Relaxed surfaces of Sr4AuZn3 (Pmm2)

Miller indices refer to the conventional cell with roughly a = 4.5 Å, b = 4.6 Å, c = 12.0 Å. A slab's termination, or an adsorbate's site, needn't be the most stable one. Unless it was free, the lattice is the bulk crystal's, which may come from another functional.

A (001) slab (1 Au, 4 Sr and 3 Zn atoms), relaxed in RPBE with the first 4 atoms held:
8
Lattice="4.6636 0 0 0 4.6633 0 0 0 24.9134" pbc="T T F"
Sr 0 2.332 6.519
Zn 2.332 0 7.443
Au 0 0 8.915
Sr 2.332 2.332 9.855
Sr 0 0 12.433
Zn 2.332 2.332 13.493
Zn 0 2.332 14.854
Sr 2.332 0 15.92

A (001) slab with H added as an adsorbate (2 Au, 1 H, 8 Sr and 6 Zn atoms), relaxed in RPBE with the first 8 atoms held:
17
Lattice="4.6636 4.6633 0 -4.6636 4.6633 0 0 0 24.9134" pbc="T T F"
Sr 0 2.332 6.519
Sr 0 6.995 6.519
Zn -2.332 4.663 7.443
Zn 2.332 4.663 7.443
Au 0 0 8.915
Au 0 4.663 8.915
Sr -2.332 2.332 9.855
Sr 2.332 2.332 9.855
Sr 0 4.63 12.368
Sr 0 0.071 12.5
Zn -2.322 6.932 13.494
Zn 2.322 6.932 13.494
Zn 0 7.024 14.811
Zn 0 2.244 14.973
Sr -2.226 4.55 15.905
Sr 2.226 4.55 15.905
H 0 3.406 16.352

A (001) slab with H added as an adsorbate (2 Au, 1 H, 8 Sr and 6 Zn atoms), relaxed in RPBE with the first 8 atoms held:
17
Lattice="4.6636 4.6633 0 -4.6636 4.6633 0 0 0 24.9134" pbc="T T F"
Sr -2.332 4.663 6.494
Sr 2.332 4.663 6.494
Zn 0 2.332 7.559
Zn 0 6.995 7.559
Zn -2.332 2.332 8.92
Zn 2.332 2.332 8.92
Sr 0 0 9.98
Sr 0 4.663 9.98
Sr -2.332 6.961 12.527
Sr -2.332 2.368 12.583
Au 0.047 4.681 13.427
Au 4.616 4.681 13.427
Zn 2.332 4.577 14.931
Zn -2.332 4.679 14.973
H -2.332 2.816 15.19
Sr -0.025 2.313 15.816
Sr 0.025 6.977 15.816

A (001) slab with H added as an adsorbate (2 Au, 1 H, 8 Sr and 6 Zn atoms), relaxed in RPBE with the first 8 atoms held:
17
Lattice="4.6636 4.6633 0 -4.6636 4.6633 0 0 0 24.9134" pbc="T T F"
Sr -2.332 4.663 6.494
Sr 2.332 4.663 6.494
Zn 0 2.332 7.559
Zn 0 6.995 7.559
Zn -2.332 2.332 8.92
Zn 2.332 2.332 8.92
Sr 0 0 9.98
Sr 0 4.663 9.98
Sr -2.332 6.939 12.486
Sr -2.332 2.366 12.607
Au -0.005 4.59 13.523
Au 0.005 9.254 13.523
Zn 2.332 4.639 14.901
Zn -2.332 4.531 15.091
Sr 0.115 2.188 15.887
Sr -0.115 6.851 15.887
H -2.332 5.778 16.47

A (001) slab with H added as an adsorbate (2 Au, 1 H, 8 Sr and 6 Zn atoms), relaxed in RPBE with the first 8 atoms held:
17
Lattice="4.6636 4.6633 0 -4.6636 4.6633 0 0 0 24.9134" pbc="T T F"
Sr 0 2.332 6.519
Sr 0 6.995 6.519
Zn -2.332 4.663 7.443
Zn 2.332 4.663 7.443
Au 0 0 8.915
Au 0 4.663 8.915
Sr -2.332 2.332 9.855
Sr 2.332 2.332 9.855
Sr 0 0.025 12.449
Sr 0 4.638 12.449
Zn -2.326 2.332 13.505
Zn 2.326 2.332 13.505
Zn 0 2.332 14.946
Zn 0 6.995 14.874
Sr -2.332 4.663 15.945
Sr 2.332 4.663 15.945
H 0 2.332 16.673

A (001) slab with N added as an adsorbate (2 Au, 1 N, 8 Sr and 6 Zn atoms), relaxed in RPBE with the first 10 atoms held:
17
Lattice="4.6636 4.6633 0 -4.6636 4.6633 0 0 0 24.9134" pbc="T T F"
Sr -2.332 4.663 6.494
Sr 2.332 4.663 6.494
Zn 0 2.332 7.559
Zn 0 6.995 7.559
Zn -2.332 2.332 8.92
Zn 2.332 2.332 8.92
Sr 0 0 9.98
Sr 0 4.663 9.98
Sr -2.332 2.332 12.559
Sr 2.332 2.332 12.559
Au -0.001 0.001 13.361
Au -0.001 4.663 13.361
Zn -2.332 4.409 14.995
Zn 2.331 4.918 14.995
N -2.332 2.332 15.149
Sr 0.021 2.332 15.776
Sr -0.02 6.995 15.774

A (001) slab with N added as an adsorbate (2 Au, 1 N, 8 Sr and 6 Zn atoms), relaxed in RPBE with the first 10 atoms held:
17
Lattice="4.6636 4.6633 0 -4.6636 4.6633 0 0 0 24.9134" pbc="T T F"
Sr 0 2.332 6.519
Sr 0 6.995 6.519
Zn -2.332 4.663 7.443
Zn 2.332 4.663 7.443
Au 0 0 8.915
Au 0 4.663 8.915
Sr -2.332 2.332 9.855
Sr 2.332 2.332 9.855
Sr 0 0 12.433
Sr 0 4.663 12.433
Zn -2.332 2.331 13.369
Zn 2.332 2.332 13.369
Zn 0 2.103 14.849
Zn 0 7.224 14.849
N 0 0 15.028
Sr -2.361 4.663 15.825
Sr 2.361 4.664 15.827
